Relaxed structures: I-42d CdGeAs2(100) on Fd-3m Si(110)

2 cells of CdGeAs2(100) on 6 of Si(110), with [001] along [001]; the film is strained by −3.4% and −3.6% in the plane and +3.8% along its normal. The learned potential PET-MAD placed the film on the substrate, for up to three pairs of terminations. DFT then relaxed up to 6 Å on each side of the interface, with the rest of the substrate held and the rest of the film rigid, and the same atoms of each slab alone.

The strained slab of I-42d CdGeAs2(100) alone (64 As, 32 Cd and 32 Ge atoms), relaxed in r2SCAN+rVV10:
128
Lattice="0 10.862 0 -11.5209 0 0 0 0 38.4" pbc="T T F"
Ge -10.76 7.114 6.86
Ge -5 7.117 6.861
Cd -6.049 0.372 7.934
Cd -0.288 0.372 7.934
As -7.932 1.997 8.24
As -2.172 1.996 8.24
As -10.968 5.124 8.189
As -5.208 5.126 8.189
As -6.933 6.901 8.441
As -1.172 6.9 8.442
As -10.005 9.577 8.575
As -4.245 9.577 8.575
Ge -8.758 0.432 9.912
Ge -2.997 0.431 9.913
Cd -6.112 3.03 9.89
Cd -0.352 3.029 9.89
Cd -9.003 5.682 9.9
Cd -3.244 5.682 9.9
Ge -5.912 8.497 10.032
Ge -0.152 8.497 10.032
As -7.356 9.922 11.313
As -1.595 9.922 11.313
As -10.132 1.781 11.443
As -4.371 1.781 11.443
As -10.361 7.209 11.555
As -4.6 7.209 11.555
As -7.401 4.505 11.663
As -1.64 4.505 11.663
Cd -5.953 0.401 13.034
Cd -0.192 0.401 13.034
Ge -8.836 3.134 13.033
Ge -3.075 3.134 13.033
Ge -5.953 5.901 13.03
Ge -0.192 5.901 13.03
Cd -8.833 8.636 13.033
Cd -3.073 8.636 13.033
As -10.274 4.518 14.376
As -4.513 4.518 14.376
As -7.521 1.803 14.58
As -1.76 1.803 14.58
As -7.263 7.231 14.581
As -1.503 7.231 14.581
As -10.275 9.946 14.786
As -4.515 9.946 14.786
Ge -8.833 0.47 16.125
Ge -3.072 0.47 16.125
Cd -5.953 3.205 16.127
Cd -0.192 3.205 16.127
Cd -8.833 5.832 16.128
Cd -3.073 5.832 16.128
Ge -5.956 8.565 16.128
Ge -0.195 8.565 16.128
As -7.394 9.949 17.47
As -1.633 9.949 17.47
As -10.144 1.8 17.675
As -4.383 1.8 17.675
As -10.401 7.234 17.674
As -4.641 7.234 17.674
As -7.395 4.515 17.88
As -1.635 4.515 17.88
Cd -5.953 0.401 19.222
Cd -0.192 0.401 19.222
Ge -8.836 3.134 19.222
Ge -3.075 3.134 19.222
Ge -5.953 5.901 19.219
Ge -0.192 5.901 19.219
Cd -8.833 8.636 19.222
Cd -3.073 8.636 19.222
As -10.274 4.518 20.564
As -4.513 4.518 20.564
As -7.521 1.803 20.768
As -1.76 1.803 20.768
As -7.263 7.231 20.769
As -1.503 7.231 20.769
As -10.275 9.946 20.974
As -4.515 9.946 20.974
Ge -8.833 0.47 22.313
Ge -3.072 0.47 22.313
Cd -5.953 3.205 22.316
Cd -0.192 3.205 22.316
Cd -8.833 5.832 22.316
Cd -3.073 5.832 22.316
Ge -5.956 8.565 22.316
Ge -0.195 8.565 22.316
As -7.394 9.949 23.659
As -1.633 9.949 23.659
As -10.144 1.8 23.863
As -4.383 1.8 23.863
As -10.401 7.234 23.863
As -4.641 7.234 23.863
As -7.395 4.515 24.068
As -1.635 4.515 24.068
Cd -5.953 0.401 25.41
Cd -0.192 0.401 25.41
Ge -8.836 3.134 25.41
Ge -3.075 3.134 25.41
Ge -5.953 5.901 25.407
Ge -0.192 5.901 25.407
Cd -8.833 8.636 25.41
Cd -3.073 8.636 25.41
As -10.263 4.544 26.778
As -4.503 4.544 26.778
As -7.482 1.822 26.876
As -1.722 1.822 26.876
As -7.25 7.26 27.006
As -1.49 7.26 27.006
As -10.25 9.965 27.136
As -4.49 9.965 27.136
Ge -8.796 0.536 28.403
Ge -3.036 0.536 28.403
Cd -6.086 3.322 28.511
Cd -0.325 3.322 28.511
Cd -9.001 6.016 28.574
Cd -3.24 6.016 28.574
Ge -5.896 8.612 28.565
Ge -0.135 8.612 28.565
As -7.117 10.373 29.892
As -1.357 10.373 29.892
As -9.817 2.141 29.963
As -4.056 2.141 29.963
As -8.048 3.896 30.186
As -2.288 3.896 30.186
As -10.792 7.061 30.227
As -5.032 7.061 30.227
Cd -8.905 8.685 30.514
Cd -3.144 8.685 30.514
Ge -8.033 2.018 31.678
Ge -2.273 2.018 31.678

The interface (64 As, 32 Cd, 32 Ge, 12 H and 144 Si atoms), relaxed in r2SCAN+rVV10:
284
Lattice="0 10.862 0 -11.5209 0 0 0 0 61.44" pbc="T T F"
H -11.513 2.223 6.62
H -7.673 2.223 6.62
H -3.832 2.223 6.62
H -9.589 4.58 6.62
H -5.749 4.58 6.62
H -1.909 4.58 6.62
H -11.513 7.654 6.62
H -7.673 7.654 6.62
H -3.832 7.654 6.62
H -9.589 10.011 6.62
H -5.749 10.011 6.62
H -1.909 10.011 6.62
Si -9.593 0.02 7.836
Si -5.753 0.02 7.836
Si -1.913 0.02 7.836
Si -11.513 1.355 7.837
Si -7.672 1.355 7.837
Si -3.832 1.355 7.837
Si -9.593 5.451 7.836
Si -5.753 5.451 7.836
Si -1.913 5.451 7.836
Si -11.513 6.786 7.837
Si -7.672 6.786 7.837
Si -3.832 6.786 7.837
Si -11.515 2.723 9.736
Si -7.675 2.723 9.736
Si -3.834 2.723 9.736
Si -9.594 4.077 9.735
Si -5.754 4.077 9.735
Si -1.914 4.077 9.735
Si -11.515 8.154 9.736
Si -7.675 8.154 9.736
Si -3.834 8.154 9.736
Si -9.594 9.508 9.735
Si -5.754 9.508 9.735
Si -1.914 9.508 9.735
Si -9.599 0.004 11.65
Si -5.758 0.004 11.65
Si -1.918 0.004 11.65
Si -11.517 1.359 11.649
Si -7.677 1.359 11.649
Si -3.836 1.359 11.649
Si -9.599 5.435 11.65
Si -5.758 5.435 11.65
Si -1.918 5.435 11.65
Si -11.517 6.79 11.649
Si -7.677 6.79 11.649
Si -3.836 6.79 11.649
Si -7.681 2.716 13.563
Si -3.84 2.716 13.563
Si 0 2.716 13.563
Si -9.601 4.073 13.563
Si -5.76 4.073 13.563
Si -1.92 4.073 13.563
Si -7.681 8.146 13.563
Si -3.84 8.146 13.563
Si 0 8.146 13.563
Si -9.601 9.504 13.563
Si -5.76 9.504 13.563
Si -1.92 9.504 13.563
Si -9.601 0 15.483
Si -5.76 0 15.483
Si -1.92 0 15.483
Si -7.681 1.358 15.483
Si -3.84 1.358 15.483
Si 0 1.358 15.483
Si -9.601 5.431 15.483
Si -5.76 5.431 15.483
Si -1.92 5.431 15.483
Si -7.681 6.789 15.483
Si -3.84 6.789 15.483
Si 0 6.789 15.483
Si -7.681 2.716 17.404
Si -3.84 2.716 17.404
Si 0 2.716 17.404
Si -9.601 4.073 17.404
Si -5.76 4.073 17.404
Si -1.92 4.073 17.404
Si -7.681 8.146 17.404
Si -3.84 8.146 17.404
Si 0 8.146 17.404
Si -9.601 9.504 17.404
Si -5.76 9.504 17.404
Si -1.92 9.504 17.404
Si -9.601 0 19.324
Si -5.76 0 19.324
Si -1.92 0 19.324
Si -7.681 1.358 19.324
Si -3.84 1.358 19.324
Si 0 1.358 19.324
Si -9.601 5.431 19.324
Si -5.76 5.431 19.324
Si -1.92 5.431 19.324
Si -7.681 6.789 19.324
Si -3.84 6.789 19.324
Si 0 6.789 19.324
Si -7.681 2.716 21.244
Si -3.84 2.716 21.244
Si 0 2.716 21.244
Si -9.601 4.073 21.244
Si -5.76 4.073 21.244
Si -1.92 4.073 21.244
Si -7.681 8.146 21.244
Si -3.84 8.146 21.244
Si 0 8.146 21.244
Si -9.601 9.504 21.244
Si -5.76 9.504 21.244
Si -1.92 9.504 21.244
Si -9.601 0 23.164
Si -5.76 0 23.164
Si -1.92 0 23.164
Si -7.681 1.358 23.164
Si -3.84 1.358 23.164
Si 0 1.358 23.164
Si -9.601 5.431 23.164
Si -5.76 5.431 23.164
Si -1.92 5.431 23.164
Si -7.681 6.789 23.164
Si -3.84 6.789 23.164
Si 0 6.789 23.164
Si -9.598 3.993 25.011
Si -5.705 3.982 24.998
Si -7.693 8.204 25.024
Si -0.034 8.228 25.026
Si -3.797 2.629 25.147
Si -7.669 2.672 25.098
Si -1.909 4.037 25.105
Si -3.849 8.217 25.066
Si -9.607 9.548 25.143
Si -5.787 9.558 25.115
Si -1.946 9.578 25.128
Si -11.506 2.637 25.152
Si -5.661 5.497 26.725
Si -9.617 5.495 26.757
Si -7.624 6.727 26.802
Si 0.001 6.799 26.846
Si -1.96 5.525 26.939
Si -3.819 6.924 27.008
Si -11.476 1.239 27.119
Si -3.886 1.292 27.146
Si -7.727 1.394 27.09
Si -5.814 10.845 27.11
Si -9.523 10.737 27.225
Si -1.889 10.793 27.178
Si -7.916 3.123 28.722
Si -2.225 4.003 28.684
Si -5.912 4.303 28.652
Si -0.171 2.872 28.77
Si -9.918 4.391 28.757
Si -7.369 7.826 28.806
Si -11.314 7.884 28.87
Si -4.165 2.736 29.019
Si -3.693 8.212 28.996
Si -5.696 9.464 29.014
Si -9.357 9.156 29.101
Si -1.656 9.378 29.1
As -6.142 6.111 30.187
As -10.318 6.17 30.347
As -1.48 3.181 30.755
As -7.742 2.469 30.927
Ge -4.668 1.775 31.381
Cd -3.736 7.23 31.377
Cd -6.23 10.375 31.397
Cd -1.223 10.43 31.409
Ge -9.919 1.467 31.619
Cd -9.01 8.725 31.68
Ge -7.119 4.721 31.885
Ge -0.225 4.872 31.875
As -5.246 3.6 32.937
As -2.741 0.964 33.01
As -2.005 6.08 33.033
As -8.216 0.428 33.132
As -10.582 3.24 33.202
As -8.201 6.511 33.159
As -5.071 8.754 33.252
As -11.152 9.057 33.276
Cd -6.645 2.07 34.597
Cd -0.927 2.095 34.618
Ge -0.872 7.499 34.647
Ge -3.719 10.249 34.615
Cd -3.663 4.786 34.652
Ge -6.597 7.498 34.669
Ge -9.572 10.165 34.732
Cd -9.378 4.887 34.787
As -8.078 8.845 36.016
As -2.318 8.845 36.016
As -10.828 0.695 36.221
As -5.068 0.695 36.221
As -11.086 6.13 36.22
As -5.325 6.13 36.22
As -8.08 3.411 36.425
As -2.32 3.411 36.425
Ge -9.521 2.03 37.767
Ge -3.76 2.03 37.767
Ge -6.638 4.796 37.764
Ge -0.877 4.796 37.764
Cd -9.518 7.532 37.767
Cd -3.757 7.532 37.767
Cd -6.638 10.159 37.768
Cd -0.877 10.159 37.768
As -10.959 3.414 39.11
As -5.198 3.414 39.11
As -8.206 0.698 39.314
As -2.445 0.698 39.314
As -7.948 6.126 39.315
As -2.188 6.126 39.315
As -10.96 8.842 39.52
As -5.2 8.842 39.52
Cd -6.638 2.101 40.861
Cd -0.877 2.101 40.861
Cd -9.518 4.728 40.862
Cd -3.757 4.728 40.862
Ge -6.641 7.461 40.862
Ge -0.88 7.461 40.862
Ge -9.518 10.227 40.858
Ge -3.757 10.227 40.858
As -8.078 8.845 42.204
As -2.318 8.845 42.204
As -10.828 0.695 42.409
As -5.068 0.695 42.409
As -11.086 6.13 42.408
As -5.325 6.13 42.408
As -8.08 3.411 42.614
As -2.32 3.411 42.614
Ge -9.521 2.03 43.956
Ge -3.76 2.03 43.956
Ge -6.638 4.796 43.953
Ge -0.877 4.796 43.953
Cd -9.518 7.532 43.956
Cd -3.757 7.532 43.956
Cd -6.638 10.159 43.956
Cd -0.877 10.159 43.956
As -10.959 3.414 45.298
As -5.198 3.414 45.298
As -8.206 0.698 45.502
As -2.445 0.698 45.502
As -7.948 6.126 45.503
As -2.188 6.126 45.503
As -10.96 8.842 45.708
As -5.2 8.842 45.708
Cd -6.638 2.101 47.05
Cd -0.877 2.101 47.05
Ge -6.641 7.461 47.05
Ge -0.88 7.461 47.05
Ge -9.518 10.227 47.047
Ge -3.757 10.227 47.047
Cd -9.518 4.728 47.05
Cd -3.757 4.728 47.05
As -8.078 8.845 48.393
As -2.318 8.845 48.393
As -10.828 0.695 48.597
As -5.068 0.695 48.597
As -11.086 6.13 48.596
As -5.325 6.13 48.596
As -8.08 3.411 48.802
As -2.32 3.411 48.802
Ge -9.529 2.061 50.147
Ge -3.769 2.061 50.147
Cd -9.377 7.415 50.078
Cd -3.616 7.415 50.078
Ge -6.68 4.792 50.169
Ge -0.919 4.792 50.169
Cd -6.78 10.293 50.183
Cd -1.019 10.293 50.183
As -10.939 3.47 51.543
As -5.179 3.47 51.543
As -10.83 8.877 51.574
As -5.07 8.877 51.574
As -8.348 0.797 51.823
As -2.588 0.797 51.823
As -7.814 6.197 51.791
As -2.054 6.197 51.791
Cd -10.06 5.555 52.94
Cd -4.3 5.555 52.94
Cd -6.211 1.598 53.05
Cd -0.45 1.598 53.05
Ge -6.168 7.428 53.138
Ge -0.407 7.428 53.138
Ge -9.479 9.992 53.225
Ge -3.719 9.992 53.225
As -7.409 9.027 54.601
As -1.649 9.027 54.601
As -11.314 10.696 54.84
As -5.553 10.696 54.84

The strained slab of I-42d CdGeAs2(100) alone (64 As, 32 Cd and 32 Ge atoms), relaxed in r2SCAN+rVV10:
128
Lattice="0 10.862 0 -11.5209 0 0 0 0 38.4" pbc="T T F"
As -10.586 5.238 6.787
As -4.826 5.239 6.786
As -8.711 3.592 7.037
As -2.951 3.592 7.037
Ge -6.659 4.562 8.412
Ge -0.899 4.562 8.413
Ge -9.953 1.966 8.489
Ge -4.193 1.966 8.488
Cd -6.076 0.123 8.648
Cd -0.316 0.123 8.648
Cd -9.936 6.999 8.569
Cd -4.175 6.999 8.569
As -8.322 0.726 9.825
As -2.562 0.726 9.824
As -7.808 6.206 9.819
As -2.048 6.207 9.819
As -11.083 3.402 10.037
As -5.322 3.402 10.037
As -10.975 8.881 10.053
As -5.214 8.881 10.053
Cd -9.382 4.824 11.424
Cd -3.621 4.824 11.423
Ge -9.473 10.188 11.441
Ge -3.713 10.188 11.441
Cd -6.788 1.948 11.54
Cd -1.028 1.948 11.54
Ge -6.618 7.489 11.467
Ge -0.857 7.489 11.467
As -8.063 8.833 12.806
As -2.303 8.833 12.806
As -10.813 0.684 13.01
As -5.053 0.684 13.01
As -11.071 6.118 13.01
As -5.311 6.118 13.01
As -8.065 3.399 13.215
As -2.305 3.399 13.215
Ge -9.506 2.018 14.557
Ge -3.745 2.018 14.557
Ge -6.623 4.785 14.554
Ge -0.862 4.785 14.554
Cd -9.503 7.52 14.557
Cd -3.743 7.52 14.557
Cd -6.623 10.147 14.557
Cd -0.862 10.147 14.557
As -10.944 3.402 15.9
As -5.183 3.402 15.9
As -8.191 0.687 16.104
As -2.43 0.687 16.104
As -7.933 6.115 16.104
As -2.173 6.115 16.104
As -10.945 8.83 16.309
As -5.185 8.83 16.309
Ge -9.503 10.216 17.648
Ge -3.743 10.216 17.648
Cd -6.623 2.089 17.651
Cd -0.862 2.089 17.651
Cd -9.503 4.716 17.651
Cd -3.743 4.716 17.651
Ge -6.626 7.449 17.651
Ge -0.865 7.449 17.651
As -8.063 8.833 18.994
As -2.303 8.833 18.994
As -10.813 0.684 19.198
As -5.053 0.684 19.198
As -11.071 6.118 19.198
As -5.311 6.118 19.198
As -8.065 3.399 19.403
As -2.305 3.399 19.403
Ge -9.506 2.018 20.745
Ge -3.745 2.018 20.745
Ge -6.623 4.785 20.742
Ge -0.862 4.785 20.742
Cd -9.503 7.52 20.745
Cd -3.743 7.52 20.745
Cd -6.623 10.147 20.745
Cd -0.862 10.147 20.745
As -10.944 3.402 22.088
As -5.183 3.402 22.088
As -8.191 0.687 22.292
As -2.43 0.687 22.292
As -7.933 6.115 22.292
As -2.173 6.115 22.292
As -10.945 8.83 22.497
As -5.185 8.83 22.497
Cd -6.623 2.089 23.839
Cd -0.862 2.089 23.839
Cd -9.503 4.716 23.84
Cd -3.743 4.716 23.84
Ge -6.626 7.449 23.839
Ge -0.865 7.449 23.839
Ge -9.503 10.216 23.836
Ge -3.743 10.216 23.836
As -8.063 8.833 25.182
As -2.303 8.833 25.182
As -10.813 0.684 25.387
As -5.053 0.684 25.387
As -11.071 6.118 25.386
As -5.311 6.118 25.386
As -8.065 3.399 25.591
As -2.305 3.399 25.591
Ge -9.514 2.049 26.937
Ge -3.754 2.049 26.937
Cd -9.362 7.404 26.867
Cd -3.602 7.404 26.867
Ge -6.665 4.78 26.958
Ge -0.905 4.78 26.958
Cd -6.765 10.282 26.972
Cd -1.004 10.282 26.972
As -10.924 3.458 28.332
As -5.164 3.458 28.332
As -10.815 8.865 28.363
As -5.055 8.865 28.363
As -8.333 0.786 28.612
As -2.573 0.786 28.612
As -7.799 6.185 28.58
As -2.039 6.185 28.58
Cd -10.045 5.543 29.73
Cd -4.285 5.543 29.73
Cd -6.196 1.586 29.839
Cd -0.435 1.586 29.839
Ge -6.153 7.416 29.927
Ge -0.393 7.416 29.927
Ge -9.464 9.981 30.015
Ge -3.704 9.981 30.015
As -7.394 9.016 31.39
As -1.634 9.016 31.39
As -11.299 10.685 31.629
As -5.538 10.685 31.629
